Relaxed crystal structures

Ti4GaAlN2 (P-6m2), relaxed in HSE06:
{"group": "P-6m2", "cell": {"a": 2.97, "c": 13.425}, "sites": [["Ti", "2g", 0, 0, 0.3338], ["Ti", "2h", "1/3", "2/3", 0.162], ["Ga", "1a", 0, 0, 0], ["Al", "1d", "1/3", "2/3", 0.5], ["N", "2i", "2/3", "1/3", 0.2474]]}

SrGaN (P4/nmm), relaxed in HSE06:
{"group": "P4/nmm", "origin": 2, "cell": {"a": 3.8, "c": 7.781}, "sites": [["Sr", "2c", 0.25, 0.25, 0.1551], ["Ga", "2c", 0.25, 0.25, 0.5842], ["N", "2c", 0.25, 0.25, 0.82]]}
